Relaxed structures: Mn4AlGe

One point defect at a time was put into Mn4AlGe: Mn-on-Al antisite; Ge-on-Mn antisite (next to 3 Al, 2 Ge and 7 Mn). The perfect cell has 24 atoms. Its lattice was held, and the atoms relaxed.

Mn4AlGe (Pmc21), spin-polarized, relaxed in r2SCAN:
{"group": "Pmc2_1", "cell": {"a": 3.933, "b": 7.946, "c": 5.339}, "sites": [["Al", "2a", 0, 0.3617, 0.9067], ["Ge", "2b", 0.5, 0.1473, 0.2481], ["Mn", "2a", 0, 0.0267, 0.9994], ["Mn", "2a", 0, 0.3134, 0.433], ["Mn", "2b", 0.5, 0.1847, 0.7287], ["Mn", "2b", 0.5, 0.4767, 0.1679]]}

Mn4AlGe (Pmc21), spin-polarized, relaxed in PBEsol:
{"group": "Pmc2_1", "cell": {"a": 3.797, "b": 7.453, "c": 5.078}, "sites": [["Al", "2a", 0, 0.3507, 0.9192], ["Ge", "2b", 0.5, 0.154, 0.2365], ["Mn", "2a", 0, 0.0061, 0.999], ["Mn", "2a", 0, 0.3178, 0.4315], ["Mn", "2b", 0.5, 0.1771, 0.73], ["Mn", "2b", 0.5, 0.4931, 0.1676]]}

A neutral Mn-on-Al antisite in Mn4AlGe (Pmc21), 24-atom cell, spin-polarized, relaxed in r2SCAN:
24
Lattice="-3.9327 0 -5.3395 3.9327 0 -5.3395 0 -7.9459 0" pbc="T T T"
Mn 0 -7.799 -10.66
Mn 0 -2.52 -10.335
Mn 0 -5.155 -10.192
Mn 0 -0.196 -8.027
Mn 0 -5.455 -7.632
Al 0 -2.865 -7.54
Ge -2.029 -6.717 -6.591
Ge 2.029 -6.717 -6.591
Mn -1.96 -1.436 -6.581
Mn 1.96 -1.436 -6.581
Mn -1.977 -4.119 -6.241
Mn 1.977 -4.119 -6.241
Mn 0 -7.734 -5.364
Mn 0 -2.485 -5.014
Al 0 -5.068 -4.855
Ge -1.959 -1.192 -3.989
Ge 1.959 -1.192 -3.989
Mn -1.931 -6.51 -3.856
Mn 1.931 -6.51 -3.856
Mn -1.967 -3.806 -3.585
Mn 1.967 -3.806 -3.585
Mn 0 -0.22 -2.663
Mn 0 -5.426 -2.331
Al 0 -2.867 -2.179

A neutral Mn-on-Al antisite in Mn4AlGe (Pmc21), 24-atom cell, spin-polarized, relaxed in PBEsol (doubtful):
24
Lattice="-3.7967 0 -5.0776 3.7967 0 -5.0776 0 -7.4528 0" pbc="T T T"
Mn 0 -7.366 -10.107
Mn 0 -4.799 -9.777
Mn 0 -2.42 -9.813
Mn 0 -0.054 -7.571
Mn 0 -5.125 -7.368
Al 0 -2.639 -7.206
Ge -1.911 -6.277 -6.245
Ge 1.911 -6.277 -6.245
Mn -1.91 -1.32 -6.239
Mn 1.91 -1.32 -6.239
Mn -1.914 -3.785 -5.941
Mn 1.914 -3.785 -5.941
Mn 0 -7.4 -5.044
Al 0 -4.832 -4.682
Mn 0 -2.368 -4.734
Mn -1.927 -6.114 -3.696
Mn 1.927 -6.114 -3.696
Ge -1.909 -1.144 -3.732
Ge 1.909 -1.144 -3.732
Mn -1.92 -3.692 -3.409
Mn 1.92 -3.692 -3.409
Mn 0 -0.03 -2.51
Mn 0 -5.103 -2.202
Al 0 -2.635 -2.149

A neutral Ge-on-Mn antisite (next to 3 Al, 2 Ge and 7 Mn) in Mn4AlGe (Pmc21), 24-atom cell, spin-polarized, relaxed in r2SCAN:
24
Lattice="-3.9327 0 -5.3395 3.9327 0 -5.3395 0 -7.9459 0" pbc="T T T"
Mn 0 -7.858 -10.588
Al 0 -5.106 -10.412
Mn 0 -2.522 -10.387
Mn 0 -0.047 -7.892
Ge 0 -5.263 -7.845
Al 0 -2.677 -7.595
Ge -2.043 -6.854 -6.562
Ge 2.043 -6.854 -6.562
Mn -1.967 -1.5 -6.525
Mn 1.967 -1.5 -6.525
Mn -1.866 -4.227 -6.332
Mn 1.866 -4.227 -6.332
Mn 0 -7.745 -5.235
Mn 0 -2.462 -4.959
Al 0 -5.074 -4.769
Ge -2.018 -1.149 -3.943
Ge 2.018 -1.149 -3.943
Mn -2.048 -6.449 -3.812
Mn 2.048 -6.449 -3.812
Mn -2.002 -3.75 -3.658
Mn 2.002 -3.75 -3.658
Mn 0 -0.252 -2.609
Mn 0 -5.529 -2.318
Al 0 -2.957 -2.205

A neutral Ge-on-Mn antisite (next to 3 Al, 2 Ge and 7 Mn) in Mn4AlGe (Pmc21), 24-atom cell, spin-polarized, relaxed in PBEsol:
24
Lattice="-3.7967 0 -5.0776 3.7967 0 -5.0776 0 -7.4528 0" pbc="T T T"
Mn 0 -7.442 -10.051
Al 0 -4.814 -9.954
Mn 0 -2.34 -9.845
Mn 0 -7.415 -7.504
Ge 0 -4.96 -7.463
Al 0 -2.462 -7.243
Ge -1.941 -6.376 -6.198
Ge 1.941 -6.376 -6.198
Mn -1.906 -1.353 -6.171
Mn 1.906 -1.353 -6.171
Mn -1.809 -3.851 -6.022
Mn 1.809 -3.851 -6.022
Mn 0 -7.437 -4.962
Mn 0 -2.368 -4.725
Al 0 -4.863 -4.634
Mn -1.923 -6.109 -3.672
Mn 1.923 -6.109 -3.672
Ge -1.914 -1.122 -3.674
Ge 1.914 -1.122 -3.674
Mn -1.926 -3.612 -3.511
Mn 1.926 -3.612 -3.511
Mn 0 -0.116 -2.444
Mn 0 -5.133 -2.234
Al 0 -2.69 -2.134
